Relaxed crystal structures

CaZn2CoTe4 (R-3m), relaxed in r2SCAN:
{"group": "R-3m", "cell": {"a": 4.159, "c": 43.116}, "sites": [["Ca", "3a", 0, 0, 0], ["Zn", "6c", 0, 0, 0.0789], ["Co", "3b", 0, 0, 0.5], ["Te", "6c", 0, 0, 0.1376], ["Te", "6c", 0, 0, 0.2857]]}

CaZn2CoTe4 (Pmn21), relaxed in r2SCAN:
{"group": "Pmn2_1", "cell": {"a": 8.959, "b": 7.77, "c": 7.278}, "sites": [["Zn", "4b", 0.2527, 0.3383, 0], ["Ca", "2a", 0, 0.8433, -0.0036], ["Co", "2a", 0, 0.1798, 0.4991], ["Te", "4b", 0.2244, 0.3467, 0.3634], ["Te", "2a", 0, 0.848, 0.4199], ["Te", "2a", 0, 0.212, 0.8562]]}

CoTe (F-43m), relaxed in r2SCAN:
{"group": "F-43m", "cell": {"a": 5.942}, "sites": [["Co", "4a", 0, 0, 0], ["Te", "4c", 0.25, 0.25, 0.25]]}

CaZn2CoTe4 (Pnma), relaxed in r2SCAN:
{"group": "Pnma", "cell": {"a": 15.144, "b": 8.712, "c": 7.276}, "sites": [["Ca", "4b", 0.5, 0, 0], ["Co", "4c", 0.4175, 0.25, 0.3742], ["Zn", "8d", 0.32, -0.0115, 0.631], ["Te", "8d", 0.3378, -0.002, 0.2706], ["Te", "4c", 0.5813, 0.25, 0.2547], ["Te", "4c", 0.4077, 0.25, 0.735]]}

CaZn2CoTe4 (Pmn21), relaxed in r2SCAN:
{"group": "Pmn2_1", "cell": {"a": 4.305, "b": 34.962, "c": 6.204}, "sites": [["Ca", "2a", 0, 0.0351, 0.38], ["Te", "2a", 0, 0.0318, 0.8807], ["Ca", "2a", 0.5, 0.0967, 0.8864], ["Te", "2a", 0.5, 0.1, 0.3926], ["Te", "2a", 0, 0.1664, -0.0468], ["Zn", "2a", 0.5, 0.169, 0.2184], ["Te", "2a", 0.5, 0.2294, 0.4629], ["Zn", "2a", 0, 0.2281, 0.7112], ["Te", "2a", 0, 0.2899, -0.0405], ["Zn", "2a", 0.5, 0.2906, 0.2088], ["Te", "2a", 0.5, 0.3521, 0.4589], ["Zn", "2a", 0, 0.3516, 0.7111], ["Te", "2a", 0, 0.4123, -0.029], ["Co", "2a", 0.5, 0.4121, 0.2116], ["Te", "2a", 0.5, 0.4705, 0.4705], ["Co", "2a", 0, 0.4708, 0.7134]]}

CaZn2CoTe4 (Pmn21), relaxed in r2SCAN:
{"group": "Pmn2_1", "cell": {"a": 4.311, "b": 86.913, "c": 6.197}, "sites": [["Ca", "2a", 0.5, 0.0132, 0.8802], ["Te", "2a", 0.5, 0.0134, 0.3802], ["Ca", "2a", 0, 0.0402, 0.3801], ["Te", "2a", 0, 0.0398, 0.8801], ["Ca", "2a", 0.5, 0.0664, 0.88], ["Te", "2a", 0.5, 0.0668, 0.38], ["Ca", "2a", 0, 0.0938, 0.3786], ["Te", "2a", 0, 0.0929, 0.8792], ["Ca", "2a", 0.5, 0.119, 0.8851], ["Te", "2a", 0.5, 0.12, 0.3912], ["Te", "2a", 0, 0.147, 0.9538], ["Zn", "2a", 0.5, 0.1478, 0.2194], ["Te", "2a", 0.5, 0.1722, 0.4632], ["Zn", "2a", 0, 0.1718, 0.7115], ["Te", "2a", 0, 0.1967, 0.9597], ["Zn", "2a", 0.5, 0.1968, 0.2083], ["Te", "2a", 0.5, 0.2215, 0.46], ["Zn", "2a", 0, 0.2214, 0.7096], ["Te", "2a", 0, 0.2462, 0.96], ["Zn", "2a", 0.5, 0.2462, 0.2096], ["Te", "2a", 0.5, 0.2709, 0.46], ["Zn", "2a", 0, 0.2709, 0.7096], ["Te", "2a", 0, 0.2956, 0.9601], ["Zn", "2a", 0.5, 0.2957, 0.2097], ["Te", "2a", 0.5, 0.3204, 0.4602], ["Zn", "2a", 0, 0.3204, 0.7097], ["Te", "2a", 0, 0.3451, 0.9604], ["Zn", "2a", 0.5, 0.3452, 0.2105], ["Te", "2a", 0.5, 0.3701, 0.4591], ["Zn", "2a", 0, 0.3699, 0.7111], ["Te", "2a", 0, 0.3943, 0.9711], ["Co", "2a", 0.5, 0.3942, 0.2114], ["Te", "2a", 0.5, 0.4177, 0.4705], ["Co", "2a", 0, 0.4178, 0.713], ["Te", "2a", 0, 0.4413, 0.9715], ["Co", "2a", 0.5, 0.4413, 0.2144], ["Te", "2a", 0.5, 0.4648, 0.4718], ["Co", "2a", 0, 0.4648, 0.7145], ["Te", "2a", 0, 0.4883, 0.9718], ["Co", "2a", 0.5, 0.4883, 0.2144]]}

CaZn2CoTe4 (P3m1), relaxed in r2SCAN:
{"group": "P3m1", "cell": {"a": 4.286, "c": 54.873}, "sites": [["Te", "1a", 0, 0, 0], ["Ca", "1c", "2/3", "1/3", 0.0355], ["Te", "1b", "1/3", "2/3", 0.0706], ["Ca", "1a", 0, 0, 0.1052], ["Te", "1c", "2/3", "1/3", 0.1404], ["Ca", "1b", "1/3", "2/3", 0.175], ["Te", "1a", 0, 0, 0.2101], ["Ca", "1c", "2/3", "1/3", 0.2447], ["Te", "1b", "1/3", "2/3", 0.2806], ["Co", "1a", 0, 0, 0.3043], ["Te", "1c", "2/3", "1/3", 0.328], ["Co", "1a", 0, 0, 0.3498], ["Te", "1b", "1/3", "2/3", 0.3718], ["Zn", "1b", "1/3", "2/3", 0.42], ["Te", "1c", "2/3", "1/3", 0.4363], ["Zn", "1c", "2/3", "1/3", 0.4846], ["Te", "1a", 0, 0, 0.501], ["Zn", "1a", 0, 0, 0.5492], ["Te", "1b", "1/3", "2/3", 0.5656], ["Zn", "1b", "1/3", "2/3", 0.6139], ["Te", "1c", "2/3", "1/3", 0.6303], ["Zn", "1c", "2/3", "1/3", 0.6785], ["Te", "1a", 0, 0, 0.6949], ["Zn", "1a", 0, 0, 0.7432], ["Te", "1b", "1/3", "2/3", 0.7596], ["Zn", "1b", "1/3", "2/3", 0.8079], ["Te", "1c", "2/3", "1/3", 0.8242], ["Zn", "1c", "2/3", "1/3", 0.8724], ["Te", "1a", 0, 0, 0.8911], ["Co", "1b", "1/3", "2/3", 0.9309], ["Te", "1c", "2/3", "1/3", 0.9473], ["Co", "1b", "1/3", "2/3", 0.9751]]}

CaZn2CoTe4 (Cm), relaxed in r2SCAN:
{"group": "Cm", "cell": {"a": 7.456, "b": 4.286, "c": 55.039, "beta": 92.49}, "sites": [["Ca", "2a", 0, 0, 0], ["Ca", "2a", 0.0695, 0, 0.2084], ["Ca", "2a", 0.3563, 0, 0.0695], ["Ca", "2a", 0.7127, 0, 0.139], ["Zn", "2a", 0.125, 0, 0.438], ["Zn", "2a", 0.1846, 0, 0.6313], ["Zn", "2a", 0.2442, 0, 0.8245], ["Zn", "2a", 0.4782, 0, 0.5025], ["Zn", "2a", 0.5379, 0, 0.6958], ["Zn", "2a", 0.7726, 0, 0.3736], ["Zn", "2a", 0.8314, 0, 0.5669], ["Zn", "2a", 0.8912, 0, 0.7602], ["Co", "2a", 0.4082, 0, 0.3105], ["Co", "2a", 0.4252, 0, 0.2661], ["Co", "2a", 0.6173, 0, 0.8949], ["Co", "2a", 0.6547, 0, 0.9409], ["Te", "2a", 0.0345, 0, 0.1043], ["Te", "2a", 0.0758, 0, 0.2963], ["Te", "2a", 0.1401, 0, 0.4861], ["Te", "2a", 0.1999, 0, 0.6793], ["Te", "2a", 0.2717, 0, 0.8725], ["Te", "2a", 0.3225, 0, 0.9647], ["Te", "2a", 0.391, 0, 0.1738], ["Te", "2a", 0.4342, 0, 0.3573], ["Te", "2a", 0.4934, 0, 0.5505], ["Te", "2a", 0.5531, 0, 0.7438], ["Te", "2a", 0.6781, 0, 0.0348], ["Te", "2a", 0.748, 0, 0.244], ["Te", "2a", 0.7869, 0, 0.4217], ["Te", "2a", 0.8466, 0, 0.6149], ["Te", "2a", 0.9065, 0, 0.8082], ["Te", "2a", 0.9716, 0, 0.9166]]}

CaZn2CoTe4 (P3m1), relaxed in r2SCAN:
{"group": "P3m1", "cell": {"a": 4.306, "c": 135.361}, "sites": [["Te", "1a", 0, 0, 0], ["Ca", "1c", "2/3", "1/3", 0.0145], ["Te", "1b", "1/3", "2/3", 0.0285], ["Ca", "1a", 0, 0, 0.0427], ["Te", "1c", "2/3", "1/3", 0.0567], ["Ca", "1b", "1/3", "2/3", 0.0709], ["Te", "1a", 0, 0, 0.0849], ["Ca", "1c", "2/3", "1/3", 0.0991], ["Te", "1b", "1/3", "2/3", 0.1131], ["Ca", "1a", 0, 0, 0.1273], ["Te", "1c", "2/3", "1/3", 0.1413], ["Ca", "1b", "1/3", "2/3", 0.1554], ["Te", "1a", 0, 0, 0.1695], ["Ca", "1c", "2/3", "1/3", 0.1836], ["Te", "1b", "1/3", "2/3", 0.1977], ["Ca", "1a", 0, 0, 0.2118], ["Te", "1c", "2/3", "1/3", 0.2259], ["Ca", "1b", "1/3", "2/3", 0.2401], ["Te", "1a", 0, 0, 0.2541], ["Ca", "1c", "2/3", "1/3", 0.2684], ["Te", "1b", "1/3", "2/3", 0.2822], ["Zn", "1b", "1/3", "2/3", 0.3013], ["Te", "1a", 0, 0, 0.3082], ["Zn", "1a", 0, 0, 0.3277], ["Te", "1b", "1/3", "2/3", 0.3344], ["Zn", "1b", "1/3", "2/3", 0.3539], ["Te", "1c", "2/3", "1/3", 0.3606], ["Zn", "1c", "2/3", "1/3", 0.3801], ["Te", "1a", 0, 0, 0.3867], ["Zn", "1a", 0, 0, 0.4062], ["Te", "1b", "1/3", "2/3", 0.4129], ["Zn", "1b", "1/3", "2/3", 0.4324], ["Te", "1c", "2/3", "1/3", 0.439], ["Zn", "1c", "2/3", "1/3", 0.4585], ["Te", "1a", 0, 0, 0.4651], ["Zn", "1a", 0, 0, 0.4846], ["Te", "1b", "1/3", "2/3", 0.4913], ["Zn", "1b", "1/3", "2/3", 0.5108], ["Te", "1c", "2/3", "1/3", 0.5174], ["Zn", "1c", "2/3", "1/3", 0.5369], ["Te", "1a", 0, 0, 0.5435], ["Zn", "1a", 0, 0, 0.563], ["Te", "1b", "1/3", "2/3", 0.5697], ["Zn", "1b", "1/3", "2/3", 0.5892], ["Te", "1c", "2/3", "1/3", 0.5958], ["Zn", "1c", "2/3", "1/3", 0.6153], ["Te", "1a", 0, 0, 0.6219], ["Zn", "1a", 0, 0, 0.6414], ["Te", "1b", "1/3", "2/3", 0.648], ["Zn", "1b", "1/3", "2/3", 0.6676], ["Te", "1c", "2/3", "1/3", 0.6742], ["Zn", "1c", "2/3", "1/3", 0.6937], ["Te", "1a", 0, 0, 0.7003], ["Zn", "1a", 0, 0, 0.7198], ["Te", "1b", "1/3", "2/3", 0.7264], ["Zn", "1b", "1/3", "2/3", 0.7459], ["Te", "1c", "2/3", "1/3", 0.7525], ["Zn", "1c", "2/3", "1/3", 0.7721], ["Te", "1a", 0, 0, 0.7787], ["Zn", "1a", 0, 0, 0.7982], ["Te", "1b", "1/3", "2/3", 0.8048], ["Co", "1b", "1/3", "2/3", 0.8239], ["Te", "1c", "2/3", "1/3", 0.8308], ["Co", "1b", "1/3", "2/3", 0.8417], ["Te", "1a", 0, 0, 0.8512], ["Co", "1b", "1/3", "2/3", 0.8602], ["Te", "1c", "2/3", "1/3", 0.8695], ["Co", "1b", "1/3", "2/3", 0.879], ["Te", "1a", 0, 0, 0.8881], ["Co", "1b", "1/3", "2/3", 0.8974], ["Te", "1c", "2/3", "1/3", 0.9069], ["Co", "1b", "1/3", "2/3", 0.916], ["Te", "1a", 0, 0, 0.9252], ["Co", "1b", "1/3", "2/3", 0.9347], ["Te", "1c", "2/3", "1/3", 0.9439], ["Co", "1b", "1/3", "2/3", 0.9533], ["Te", "1a", 0, 0, 0.9626], ["Co", "1b", "1/3", "2/3", 0.9719], ["Te", "1c", "2/3", "1/3", 0.9807], ["Co", "1b", "1/3", "2/3", 0.9904]]}

CaZn2CoTe4 (P-1), relaxed in r2SCAN:
{"group": "P-1", "cell": {"a": 4.282, "b": 6.88, "c": 46.332, "alpha": 87.85, "beta": 88.54, "gamma": 89.79}, "sites": [["Ca", "2i", 0.2083, 0.226, 0.0746], ["Ca", "2i", 0.243, 0.2565, 0.976], ["Ca", "2i", 0.2451, 0.2933, 0.8785], ["Zn", "2i", 0.137, 0.8858, 0.741], ["Zn", "2i", 0.1846, 0.3809, 0.7954], ["Zn", "2i", 0.1954, 0.4285, 0.6346], ["Zn", "2i", 0.3223, 0.0991, 0.3419], ["Zn", "2i", 0.324, 0.6033, 0.2854], ["Zn", "2i", 0.4292, 0.1312, 0.1751], ["Co", "2i", 0.2501, 0.5496, 0.5402], ["Co", "2i", 0.2621, 0.4058, 0.4902], ["Co", "2i", 0.2774, 0.6115, 0.4408], ["Te", "2i", 0.0902, 0.7562, 0.7952], ["Te", "2i", 0.1704, 0.2661, 0.7422], ["Te", "2i", 0.1855, 0.8041, 0.6291], ["Te", "2i", 0.2132, 0.261, 0.5822], ["Te", "2i", 0.2477, 0.7738, 0.4899], ["Te", "2i", 0.2499, 0.7334, 0.0733], ["Te", "2i", 0.2573, 0.2493, 0.4407], ["Te", "2i", 0.2698, 0.7559, 0.9751], ["Te", "2i", 0.3111, 0.7144, 0.3392], ["Te", "2i", 0.3185, 0.77, 0.8768], ["Te", "2i", 0.3204, 0.7513, 0.175], ["Te", "2i", 0.352, 0.2244, 0.287]]}
